Relaxed structures from a DFT study of the reaction N-H* + MgCp2 → N-Mg(C5H5)* + CpH (first ligand exchange) on β-Si3N4(0001) with 6.0 NH2 and 6.0 NH per nm²

They can include metastable forms and reference structures, such as a clean host or a free molecule. Learned potentials proposed many of the starting structures, and made any amorphous part.

A slab (C10H55MgN69Si45), relaxed in r2SCAN+rVV10 with the first 60 atoms held:
180
Lattice="13.1581 0 0 -6.5791 11.3953 0 0 0 27.5" pbc="T T F"
H 10.907 0.976 6
H 6.859 1.361 6
H 1.971 1.461 6
H 4.328 4.775 6
H 0.28 5.159 6
H 8.55 5.26 6
H -2.251 8.573 6
H 6.859 8.958 6
H 1.971 9.058 6
H 4.546 1.866 6.36
H -0.657 2.727 6.36
H 9.269 3.005 6.359
H -2.033 5.664 6.36
H 5.922 6.525 6.36
H 2.689 6.803 6.359
H 4.546 9.463 6.36
H -0.657 10.323 6.36
H -3.89 10.602 6.359
N 8.772 0 7.197
Si 10.487 0.212 7.197
Si 7.731 1.379 7.197
Si 1.52 2.207 7.197
N -0.203 2.392 7.197
N 4.609 2.426 7.197
N 8.752 2.779 7.197
N 2.193 3.798 7.197
Si 3.908 4.011 7.197
Si 1.152 5.177 7.197
Si 8.099 6.006 7.197
N -1.97 6.225 7.197
N 6.376 6.191 7.197
N 2.173 6.577 7.197
N -4.386 7.597 7.197
Si -2.672 7.809 7.197
Si 7.731 8.975 7.197
Si 1.52 9.804 7.197
N -0.203 9.989 7.197
N 4.609 10.023 7.197
N -4.406 10.375 7.197
N 4.386 0 8.649
N 10.985 1.02 8.649
N 1.97 1.372 8.649
N 6.783 1.406 8.649
Si 5.059 1.591 8.649
Si -1.152 2.42 8.649
Si 9.251 3.586 8.649
N -2.193 3.799 8.649
N 4.406 4.818 8.649
N 0.203 5.205 8.649
N 8.549 5.171 8.649
Si -1.52 5.389 8.649
Si 5.427 6.218 8.649
Si 2.672 7.384 8.649
N 4.386 7.597 8.649
N -2.173 8.617 8.649
N 1.97 8.969 8.649
N 6.782 9.003 8.649
Si 5.059 9.188 8.649
Si -1.152 10.017 8.649
Si -3.908 11.183 8.649
Si 10.491 0.202 10.104
Si 7.74 1.39 10.1
Si 1.504 2.21 10.101
N -0.221 2.388 10.097
N 4.619 2.415 10.091
N 8.763 2.79 10.093
N 2.192 3.801 10.127
Si 3.913 3.998 10.1
Si 1.159 5.191 10.104
Si 8.085 6.006 10.101
N -1.961 6.209 10.095
N 6.359 6.19 10.094
N 2.179 6.597 10.101
N -4.386 7.595 10.125
Si -2.665 7.794 10.097
Si 7.74 8.986 10.099
Si 1.506 9.803 10.107
N -0.218 9.986 10.095
N 4.613 10.008 10.1
N -4.4 10.389 10.091
N 2.193 11.393 10.133
N -2.169 8.595 11.549
Si -1.174 10.004 11.549
Si -3.912 11.206 11.547
N 4.386 0.002 11.636
N 10.979 1.002 11.562
N 1.952 1.381 11.554
N 6.799 1.42 11.552
Si 5.078 1.586 11.55
Si -1.164 2.403 11.561
Si 9.252 3.601 11.552
N -2.188 3.798 11.648
N 4.407 4.801 11.554
N 0.22 5.223 11.561
N 8.532 5.171 11.552
Si -1.5 5.385 11.557
Si 5.414 6.202 11.554
Si 2.666 7.402 11.566
N 1.944 8.978 11.58
N 6.798 9.01 11.552
Si 5.08 9.18 11.556
N 4.386 7.595 11.655
N -0.157 2.412 12.942
N 4.559 2.448 12.926
N 8.761 2.724 12.932
N 6.423 6.213 12.933
N -2.011 6.252 12.938
N -0.182 10.023 12.942
N 4.567 10.056 12.934
N -4.4 10.329 12.923
Si 10.475 0.228 13.033
Si 7.721 1.375 13.02
Si 1.54 2.208 13.024
Si 3.9 4.018 13.018
Si 1.144 5.161 13.028
Si 8.117 6.001 13.015
N 2.175 6.531 12.956
Si -2.687 7.82 13.01
Si 7.742 8.963 13.007
Si 1.503 9.831 13.029
N 8.768 0 13.197
N 2.193 3.8 13.182
N 8.769 7.589 13.162
H 4.16 1.817 13.619
H 9.504 2.696 13.629
H -0.499 3.083 13.629
H -2.428 5.621 13.622
H 2.933 6.467 13.638
H 6.073 6.874 13.622
H -3.648 10.29 13.611
H -0.53 10.704 13.615
H 4.539 9.476 13.764
N 10.912 1.105 14.45
N 6.718 1.321 14.411
N 2.11 1.382 14.427
N 4.354 4.904 14.421
N 0.145 5.097 14.434
N 8.676 5.178 14.426
H 1.445 7.996 14.375
N -2.279 8.732 14.407
N 6.774 8.941 14.428
N 1.787 8.947 14.547
H 1.809 0.431 14.585
H 11.886 1.326 14.599
H 6.063 2.072 14.572
H 8.355 4.233 14.579
H 5.334 5.095 14.573
H -0.538 5.828 14.567
H -1.314 8.935 14.612
H 2.785 8.787 14.731
H 6.277 9.782 14.677
H -2.801 8.516 15.243
H 10.462 0.793 15.3
H 7.17 1.022 15.263
H 2.095 1.922 15.281
H 3.899 4.625 15.278
H 0.634 4.886 15.294
H 8.634 5.721 15.278
H 4.815 7.51 15.255
H 7.188 8.528 15.251
H -1.165 10.79 15.762
C 4.262 7.893 16.099
H 4.989 9.997 16.285
C 4.341 9.199 16.62
Mg 1.371 9.393 16.633
H 3.019 6.15 16.694
C -0.699 10.468 16.681
C 3.31 7.18 16.847
H -1.49 8.396 16.993
H 7.009 0.894 17.328
C -0.885 9.222 17.337
C 0.146 11.261 17.503
C 3.439 9.303 17.701
C 2.801 8.028 17.848
H 3.373 10.126 18.399
C -0.184 9.268 18.566
H 2.157 7.737 18.665
C 0.449 10.517 18.668
H -0.131 8.468 19.289
H 1.074 10.847 19.484

A slab (C10H55MgN69Si45), relaxed in r2SCAN+rVV10 with the first 60 atoms held:
180
Lattice="13.1581 0 0 -6.5791 11.3953 0 0 0 27.5" pbc="T T F"
H 10.907 0.976 6
H 6.859 1.361 6
H 1.971 1.461 6
H 4.328 4.775 6
H 0.28 5.159 6
H 8.55 5.26 6
H -2.251 8.573 6
H 6.859 8.958 6
H 1.971 9.058 6
H 4.546 1.866 6.36
H -0.657 2.727 6.36
H 9.269 3.005 6.359
H -2.033 5.664 6.36
H 5.922 6.525 6.36
H 2.689 6.803 6.359
H 4.546 9.463 6.36
H -0.657 10.323 6.36
H -3.89 10.602 6.359
N 8.772 0 7.197
Si 10.487 0.212 7.197
Si 7.731 1.379 7.197
Si 1.52 2.207 7.197
N -0.203 2.392 7.197
N 4.609 2.426 7.197
N 8.752 2.779 7.197
N 2.193 3.798 7.197
Si 3.908 4.011 7.197
Si 1.152 5.177 7.197
Si 8.099 6.006 7.197
N -1.97 6.225 7.197
N 6.376 6.191 7.197
N 2.173 6.577 7.197
N -4.386 7.597 7.197
Si -2.672 7.809 7.197
Si 7.731 8.975 7.197
Si 1.52 9.804 7.197
N -0.203 9.989 7.197
N 4.609 10.023 7.197
N -4.406 10.375 7.197
N 4.386 0 8.649
N 10.985 1.02 8.649
N 1.97 1.372 8.649
N 6.783 1.406 8.649
Si 5.059 1.591 8.649
Si -1.152 2.42 8.649
Si 9.251 3.586 8.649
N -2.193 3.799 8.649
N 4.406 4.818 8.649
N 0.203 5.205 8.649
N 8.549 5.171 8.649
Si -1.52 5.389 8.649
Si 5.427 6.218 8.649
Si 2.672 7.384 8.649
N 4.386 7.597 8.649
N -2.173 8.617 8.649
N 1.97 8.969 8.649
N 6.782 9.003 8.649
Si 5.059 9.188 8.649
Si -1.152 10.017 8.649
Si -3.908 11.183 8.649
Si 10.491 0.202 10.104
Si 7.74 1.39 10.1
Si 1.504 2.21 10.101
N -0.221 2.388 10.096
N 4.619 2.415 10.092
N 8.763 2.79 10.092
N 2.192 3.801 10.127
Si 3.913 3.998 10.1
Si 1.159 5.191 10.104
Si 8.085 6.006 10.101
N -1.96 6.209 10.095
N 6.359 6.19 10.094
N 2.179 6.598 10.101
N -4.385 7.595 10.124
Si -2.665 7.794 10.098
Si 7.74 8.986 10.099
Si 1.506 9.803 10.107
N -0.218 9.985 10.095
N 4.613 10.008 10.1
N -4.4 10.389 10.091
N 2.193 11.393 10.133
N -2.169 8.595 11.549
Si -1.174 10.003 11.549
Si -3.911 11.206 11.547
N 4.386 0.002 11.636
N 10.978 1.002 11.562
N 1.952 1.381 11.554
N 6.799 1.42 11.553
Si 5.078 1.587 11.551
Si -1.164 2.403 11.56
Si 9.252 3.601 11.552
N -2.189 3.798 11.648
N 4.407 4.801 11.554
N 0.22 5.223 11.561
N 8.531 5.171 11.552
Si -1.5 5.385 11.557
Si 5.413 6.203 11.554
Si 2.666 7.403 11.566
N 1.945 8.978 11.58
N 6.798 9.01 11.552
Si 5.08 9.18 11.556
N 4.386 7.596 11.655
N -0.157 2.412 12.941
N 4.56 2.449 12.926
N 8.761 2.724 12.932
N 6.422 6.213 12.933
N -2.011 6.252 12.938
N -0.182 10.022 12.942
N 4.568 10.057 12.934
N -4.4 10.328 12.923
Si 10.475 0.229 13.033
Si 7.721 1.375 13.021
Si 1.54 2.208 13.023
Si 3.9 4.019 13.018
Si 1.144 5.16 13.028
Si 8.117 6 13.015
N 2.175 6.531 12.956
Si -2.687 7.82 13.01
Si 7.742 8.963 13.006
Si 1.503 9.831 13.03
N 8.768 0 13.198
N 2.194 3.8 13.182
N 8.769 7.589 13.161
H 4.16 1.817 13.619
H 9.504 2.695 13.628
H -0.499 3.083 13.629
H -2.428 5.622 13.623
H 2.933 6.466 13.638
H 6.072 6.874 13.621
H -3.649 10.29 13.611
H -0.53 10.704 13.616
H 4.542 9.478 13.764
N 10.913 1.109 14.447
N 6.718 1.32 14.412
N 2.11 1.38 14.426
N 4.353 4.906 14.422
N 0.145 5.095 14.434
N 8.673 5.178 14.427
H 1.447 7.995 14.376
N -2.281 8.732 14.407
N 6.775 8.94 14.428
N 1.788 8.947 14.548
H 1.808 0.43 14.581
H 11.887 1.33 14.595
H 6.063 2.071 14.573
H 8.355 4.232 14.577
H 5.332 5.096 14.573
H -0.539 5.826 14.567
H -1.316 8.933 14.613
H 2.786 8.787 14.732
H 6.279 9.781 14.678
H -2.803 8.514 15.243
H 10.461 0.805 15.298
H 7.169 1.019 15.263
H 2.096 1.918 15.281
H 3.898 4.626 15.278
H 0.633 4.884 15.294
H 8.62 5.72 15.279
H 4.819 7.518 15.264
H 7.187 8.524 15.25
H -1.165 10.788 15.759
C 4.268 7.909 16.105
H 4.983 10.02 16.26
C 4.343 9.221 16.609
Mg 1.371 9.395 16.633
H 3.035 6.168 16.727
C -0.7 10.467 16.678
C 3.322 7.201 16.866
H -1.486 8.392 16.989
H 7.002 0.895 17.328
C -0.884 9.22 17.334
C 0.141 11.262 17.503
C 3.447 9.335 17.694
C 2.816 8.059 17.861
H 3.38 10.168 18.381
C -0.186 9.267 18.565
H 2.182 7.774 18.688
C 0.442 10.518 18.669
H -0.133 8.467 19.288
H 1.066 10.849 19.485

A slab (C10H55MgN69Si45), relaxed in r2SCAN+rVV10 with the first 60 atoms held:
180
Lattice="13.1581 0 0 -6.5791 11.3953 0 0 0 27.5" pbc="T T F"
H 10.907 0.976 6
H 6.859 1.361 6
H 1.971 1.461 6
H 4.328 4.775 6
H 0.28 5.159 6
H 8.55 5.26 6
H -2.251 8.573 6
H 6.859 8.958 6
H 1.971 9.058 6
H 4.546 1.866 6.36
H -0.657 2.727 6.36
H 9.269 3.005 6.359
H -2.033 5.664 6.36
H 5.922 6.525 6.36
H 2.689 6.803 6.359
H 4.546 9.463 6.36
H -0.657 10.323 6.36
H -3.89 10.602 6.359
N 8.772 0 7.197
Si 10.487 0.212 7.197
Si 7.731 1.379 7.197
Si 1.52 2.207 7.197
N -0.203 2.392 7.197
N 4.609 2.426 7.197
N 8.752 2.779 7.197
N 2.193 3.798 7.197
Si 3.908 4.011 7.197
Si 1.152 5.177 7.197
Si 8.099 6.006 7.197
N -1.97 6.225 7.197
N 6.376 6.191 7.197
N 2.173 6.577 7.197
N -4.386 7.597 7.197
Si -2.672 7.809 7.197
Si 7.731 8.975 7.197
Si 1.52 9.804 7.197
N -0.203 9.989 7.197
N 4.609 10.023 7.197
N -4.406 10.375 7.197
N 4.386 0 8.649
N 10.985 1.02 8.649
N 1.97 1.372 8.649
N 6.783 1.406 8.649
Si 5.059 1.591 8.649
Si -1.152 2.42 8.649
Si 9.251 3.586 8.649
N -2.193 3.799 8.649
N 4.406 4.818 8.649
N 0.203 5.205 8.649
N 8.549 5.171 8.649
Si -1.52 5.389 8.649
Si 5.427 6.218 8.649
Si 2.672 7.384 8.649
N 4.386 7.597 8.649
N -2.173 8.617 8.649
N 1.97 8.969 8.649
N 6.782 9.003 8.649
Si 5.059 9.188 8.649
Si -1.152 10.017 8.649
Si -3.908 11.183 8.649
N 8.773 0 10.128
Si 10.494 0.2 10.102
Si 7.739 1.39 10.102
Si 1.503 2.208 10.099
N -0.221 2.392 10.094
N 4.617 2.413 10.093
N 8.758 2.794 10.095
N 2.191 3.797 10.124
Si 3.91 3.998 10.099
Si 1.158 5.188 10.101
Si 8.09 6.007 10.102
N -1.964 6.211 10.093
N 6.362 6.194 10.101
N 2.181 6.591 10.095
N -4.387 7.599 10.128
Si -2.665 7.797 10.102
Si 7.737 8.987 10.104
Si 1.505 9.806 10.101
N -0.22 9.987 10.095
N 4.622 10.009 10.097
N -4.402 10.39 10.097
N 10.99 1.002 11.557
N 1.949 1.378 11.551
N 6.795 1.416 11.554
Si 5.077 1.582 11.551
Si -1.164 2.408 11.556
Si 9.245 3.604 11.557
N 10.965 3.797 11.649
N 4.398 4.803 11.553
N 0.213 5.221 11.552
N 8.547 5.185 11.555
Si -1.506 5.384 11.554
Si 5.411 6.202 11.556
Si 2.664 7.403 11.554
N -2.171 8.596 11.556
N 1.954 8.977 11.555
N 6.799 9.013 11.568
Si 5.075 9.183 11.558
Si -1.165 10.001 11.557
Si -3.914 11.203 11.556
N -2.195 11.392 11.647
N 4.384 7.596 11.656
N -0.159 2.415 12.938
N 4.567 2.449 12.929
N 8.745 2.728 12.938
N -2.011 6.249 12.937
N 6.429 6.191 12.93
N 2.164 6.531 12.937
N -0.159 10.009 12.937
N 4.555 10.048 12.941
N -4.403 10.329 12.948
Si 10.472 0.232 13.021
Si 7.718 1.363 13.023
Si 1.537 2.217 13.013
Si 3.888 4.01 13.009
Si 1.135 5.166 13.018
Si 8.123 5.999 13.029
Si -2.673 7.82 13.025
Si 7.75 8.959 13.023
Si 1.534 9.807 13.019
N 8.77 0.001 13.18
N 2.185 3.809 13.159
N 8.774 7.591 13.183
H 4.148 1.819 13.613
H 9.497 2.69 13.625
H -0.5 3.089 13.623
H -2.405 5.617 13.631
H 2.899 6.531 13.639
H 4.105 9.426 13.613
H -3.632 10.279 13.612
H -0.505 10.673 13.628
H 5.903 6.325 13.785
N 10.918 1.125 14.43
N 6.72 1.281 14.427
N 2.128 1.401 14.401
N 4.357 4.857 14.438
N 0.147 5.088 14.43
N 8.67 5.18 14.439
N -2.242 8.717 14.426
N 2.103 8.98 14.427
H 6.178 9.901 14.363
H 6.1 8.317 14.498
N 6.776 9.08 14.502
H 1.824 0.456 14.573
H 11.894 1.346 14.565
H 6.033 2.003 14.58
H 8.385 4.226 14.601
H -0.507 5.838 14.598
H 1.756 8.048 14.602
H -1.27 8.915 14.606
H 5.301 4.728 14.772
H 3.725 4.787 15.223
H 10.486 0.814 15.289
H 7.191 1.025 15.282
H 2.183 1.93 15.258
H 0.626 4.817 15.277
H 8.688 5.726 15.289
H 4.363 7.426 15.322
H -2.748 8.49 15.27
H 2.097 9.533 15.273
H -3.674 10.565 15.723
H 6.455 5.875 16.069
C 4.905 7.476 16.257
H 0.793 0.62 16.617
C 5.995 6.666 16.644
C -4.219 10.417 16.641
Mg 7.024 8.975 16.712
C -5.315 11.181 17.117
C 4.639 8.382 17.307
H 3.852 9.124 17.324
H -3.1 8.729 17.581
C -3.911 9.443 17.622
C 6.384 7.05 17.952
C 5.533 8.101 18.365
C -5.655 10.693 18.403
H 7.166 6.596 18.543
C -4.79 9.629 18.714
H 6.703 11.065 19.026
H 5.563 8.6 19.321
H -4.818 9.031 19.612

A slab (C10H55MgN69Si45), relaxed in r2SCAN+rVV10 with the first 60 atoms held:
180
Lattice="13.1581 0 0 -6.5791 11.3953 0 0 0 27.5" pbc="T T F"
H 10.907 0.976 6
H 6.859 1.361 6
H 1.971 1.461 6
H 4.328 4.775 6
H 0.28 5.159 6
H 8.55 5.26 6
H -2.251 8.573 6
H 6.859 8.958 6
H 1.971 9.058 6
H 4.546 1.866 6.36
H -0.657 2.727 6.36
H 9.268 3.005 6.359
H -2.033 5.664 6.36
H 5.922 6.525 6.36
H 2.69 6.803 6.359
H 4.546 9.463 6.36
H -0.657 10.323 6.36
H -3.89 10.602 6.359
N 8.772 0 7.197
Si 10.487 0.212 7.197
Si 7.731 1.378 7.197
Si 1.52 2.207 7.197
N -0.203 2.392 7.197
N 4.609 2.426 7.197
N 8.752 2.779 7.197
N 2.193 3.798 7.197
Si 3.908 4.011 7.197
Si 1.152 5.177 7.197
Si 8.099 6.006 7.197
N -1.97 6.225 7.197
N 6.376 6.19 7.197
N 2.173 6.577 7.197
N -4.386 7.597 7.197
Si -2.672 7.809 7.197
Si 7.731 8.975 7.197
Si 1.52 9.804 7.197
N -0.203 9.989 7.197
N 4.609 10.023 7.197
N -4.406 10.375 7.197
N 4.386 0 8.649
N 10.985 1.02 8.649
N 1.97 1.372 8.649
N 6.782 1.406 8.649
Si 5.059 1.591 8.649
Si -1.152 2.42 8.649
Si 9.251 3.586 8.649
N -2.193 3.798 8.649
N 4.406 4.818 8.649
N 0.203 5.205 8.649
N 8.549 5.171 8.649
Si -1.52 5.39 8.649
Si 5.427 6.218 8.649
Si 2.672 7.384 8.649
N 4.386 7.597 8.649
N -2.173 8.617 8.649
N 1.97 8.969 8.649
N 6.782 9.003 8.649
Si 5.059 9.188 8.649
Si -1.152 10.017 8.649
Si -3.908 11.183 8.649
N 8.77 0.001 10.124
Si 10.49 0.2 10.099
Si 7.737 1.391 10.101
Si 1.508 2.208 10.104
N -0.219 2.396 10.101
N 4.613 2.411 10.093
N 8.76 2.793 10.095
N 2.191 3.8 10.133
Si 3.913 3.998 10.101
Si 1.157 5.189 10.108
Si 8.085 6.008 10.101
N -1.955 6.21 10.102
N 6.361 6.188 10.092
N 2.178 6.591 10.095
N -4.384 7.597 10.127
Si -2.663 7.796 10.104
Si 7.74 8.987 10.101
Si 1.503 9.807 10.098
N -0.222 9.988 10.095
N 4.618 10.011 10.091
N -4.4 10.393 10.096
Si 2.672 7.41 11.549
N 1.949 8.976 11.548
Si 5.081 9.18 11.547
N 10.982 1.003 11.553
N 1.958 1.386 11.562
N 6.791 1.421 11.551
Si 5.071 1.583 11.553
Si -1.169 2.406 11.558
Si 9.243 3.606 11.555
N 4.409 4.798 11.553
N 0.224 5.222 11.581
N 8.533 5.179 11.554
Si -1.501 5.385 11.567
Si 5.414 6.204 11.551
N 4.388 7.596 11.636
N -2.167 8.594 11.561
N 6.799 9.014 11.554
Si -1.166 10.002 11.557
Si -3.916 11.201 11.56
N -2.196 11.392 11.648
N -2.195 3.799 11.657
N -0.153 2.41 12.935
N 4.559 2.447 12.932
N 8.745 2.727 12.934
N 6.42 6.222 12.927
N 2.193 6.542 12.941
N -0.16 10.009 12.937
N 4.565 10.042 12.923
N -4.411 10.325 12.941
Si 10.469 0.21 13.007
Si 7.715 1.364 13.016
Si 1.54 2.209 13.033
Si 3.909 4.022 13.021
Si 1.184 5.179 13.03
Si 8.11 6.009 13.019
N -2.01 6.247 12.957
Si -2.682 7.825 13.028
Si 7.721 8.958 13.023
Si 1.536 9.812 13.009
N 8.765 0.006 13.161
N 2.195 3.802 13.197
N -4.385 7.596 13.182
H 4.161 1.817 13.628
H 9.491 2.701 13.625
H -2.444 5.624 13.64
H 2.956 6.504 13.615
H 6.072 6.883 13.62
H 4.156 9.411 13.611
H -3.659 10.285 13.628
H -0.498 10.685 13.622
H -0.641 2.727 13.765
N 10.93 1.06 14.429
N 6.721 1.286 14.424
N 2.084 1.386 14.445
N 4.362 4.919 14.412
N 8.654 5.174 14.422
H -0.372 6.149 14.379
N -2.242 8.724 14.434
N 6.719 8.879 14.426
N 2.123 9.004 14.407
N 0.282 5.377 14.55
H 1.789 0.432 14.589
H 6.063 2.035 14.584
H 8.328 4.232 14.578
H 5.339 5.11 14.575
H 1.816 8.067 14.613
H -1.267 8.949 14.569
H 6.047 9.616 14.579
H 11.906 1.07 14.682
H -0.353 4.593 14.739
H 10.362 0.912 15.25
H 10.703 3.487 15.248
H 2.198 9.565 15.242
H 7.202 1.031 15.275
H 2.045 1.926 15.299
H 3.872 4.683 15.263
H 8.646 5.71 15.278
H -2.671 8.409 15.293
H 7.191 8.623 15.281
H 3.35 7.024 15.762
C -1.848 3.759 16.098
H -0.382 2.081 16.25
C -0.754 3.033 16.605
Mg 0.883 5.514 16.635
H -2.735 5.699 16.722
C 2.84 6.782 16.682
C -1.989 4.93 16.863
H 1.43 8.495 16.989
H 3.865 4.902 17.335
C 1.849 7.562 17.336
C 3.113 5.659 17.508
C -0.209 3.747 17.694
C -0.997 4.932 17.863
H 0.541 3.384 18.384
C 1.544 6.935 18.568
H -0.927 5.623 18.69
C 2.317 5.768 18.673
H 0.822 7.287 19.29
H 2.294 5.063 19.491

A slab (H45N69Si45), relaxed in r2SCAN+rVV10 with the first 60 atoms held:
159
Lattice="13.1581 0 0 -6.5791 11.3953 0 0 0 27.5" pbc="T T F"
H 10.907 0.976 6
H 6.859 1.361 6
H 1.971 1.461 6
H 4.328 4.775 6
H 0.28 5.159 6
H 8.55 5.26 6
H -2.251 8.573 6
H 6.859 8.958 6
H 1.971 9.058 6
H 4.546 1.866 6.36
H -0.657 2.727 6.36
H 9.268 3.005 6.359
H -2.033 5.664 6.36
H 5.922 6.525 6.36
H 2.69 6.803 6.359
H 4.546 9.463 6.36
H -0.657 10.323 6.36
H -3.89 10.602 6.359
N 8.772 0 7.197
Si 10.487 0.212 7.197
Si 7.731 1.378 7.197
Si 1.52 2.207 7.197
N -0.203 2.392 7.197
N 4.609 2.426 7.197
N 8.752 2.779 7.197
N 2.193 3.798 7.197
Si 3.908 4.011 7.197
Si 1.152 5.177 7.197
Si 8.099 6.006 7.197
N -1.97 6.225 7.197
N 6.376 6.19 7.197
N 2.173 6.577 7.197
N -4.386 7.597 7.197
Si -2.672 7.809 7.197
Si 7.731 8.975 7.197
Si 1.52 9.804 7.197
N -0.203 9.989 7.197
N 4.609 10.023 7.197
N -4.406 10.375 7.197
N 4.386 0 8.649
N 10.985 1.02 8.649
N 1.97 1.372 8.649
N 6.782 1.406 8.649
Si 5.059 1.591 8.649
Si -1.152 2.42 8.649
Si 9.251 3.586 8.649
N -2.193 3.798 8.649
N 4.406 4.818 8.649
N 0.203 5.205 8.649
N 8.549 5.171 8.649
Si -1.52 5.39 8.649
Si 5.427 6.218 8.649
Si 2.672 7.384 8.649
N 4.386 7.597 8.649
N -2.173 8.617 8.649
N 1.97 8.969 8.649
N 6.782 9.003 8.649
Si 5.059 9.188 8.649
Si -1.152 10.017 8.649
Si -3.908 11.183 8.649
N 8.772 0 10.131
Si 10.493 0.2 10.102
Si 7.738 1.39 10.102
Si 1.506 2.208 10.102
N -0.219 2.392 10.095
N 4.617 2.413 10.095
N 8.76 2.792 10.095
N 2.193 3.798 10.131
Si 3.914 3.999 10.102
Si 1.159 5.189 10.102
Si 8.085 6.006 10.102
N -1.962 6.212 10.095
N 6.36 6.19 10.095
N 2.18 6.59 10.095
N -4.386 7.597 10.131
Si -2.665 7.797 10.102
Si 7.738 8.987 10.102
Si 1.506 9.805 10.102
N -0.219 9.988 10.095
N 4.617 10.01 10.095
N -4.399 10.389 10.095
N 4.386 0 11.649
N 10.99 1.003 11.556
N 1.952 1.376 11.556
N 6.795 1.42 11.556
Si 5.075 1.587 11.556
Si -1.163 2.408 11.556
Si 9.246 3.602 11.556
N -2.193 3.799 11.649
N 4.411 4.801 11.556
N 0.216 5.218 11.557
N 8.531 5.175 11.556
Si -1.504 5.386 11.557
Si 5.416 6.207 11.556
Si 2.667 7.4 11.556
N 4.386 7.597 11.649
N -2.168 8.6 11.556
N 1.952 8.973 11.556
N 6.795 9.016 11.556
Si 5.075 9.184 11.556
Si -1.163 10.005 11.556
Si -3.912 11.198 11.556
N -0.157 2.42 12.938
N 4.562 2.452 12.938
N 8.753 2.725 12.938
N 6.422 6.218 12.938
N -2.017 6.251 12.938
N 2.174 6.523 12.938
N -0.157 10.017 12.938
N 4.562 10.049 12.938
N -4.405 10.322 12.938
Si 10.476 0.227 13.019
Si 7.723 1.363 13.019
Si 1.537 2.209 13.019
Si 3.897 4.025 13.019
Si 1.144 5.161 13.019
Si 8.116 6.007 13.019
Si -2.682 7.824 13.019
Si 7.723 8.959 13.019
Si 1.537 9.806 13.019
N 8.772 0 13.184
N 2.193 3.798 13.184
N -4.386 7.597 13.184
H 4.145 1.82 13.62
H 9.509 2.681 13.62
H -0.497 3.097 13.62
H -2.432 5.618 13.621
H 2.93 6.479 13.62
H 6.082 6.896 13.62
H 4.145 9.417 13.62
H -3.649 10.277 13.62
H -0.497 10.694 13.62
N 10.916 1.129 14.427
N 6.722 1.293 14.427
N 2.098 1.377 14.427
N 4.337 4.927 14.427
N 0.144 5.091 14.428
N 8.677 5.175 14.427
N -2.242 8.726 14.427
N 6.722 8.89 14.427
N 2.098 8.974 14.427
H 1.786 0.426 14.561
H 11.896 1.333 14.561
H 6.055 2.039 14.56
H 8.364 4.224 14.56
H 5.317 5.133 14.56
H -0.522 5.837 14.565
H 1.785 8.023 14.561
H -1.263 8.931 14.561
H 6.055 9.636 14.56
H 10.484 0.805 15.282
H 7.218 1.082 15.282
H 2.034 1.912 15.282
H 3.907 4.604 15.282
H 0.64 4.875 15.282
H 8.611 5.71 15.282
H -2.674 8.403 15.282
H 7.218 8.679 15.282
H 2.033 9.509 15.282
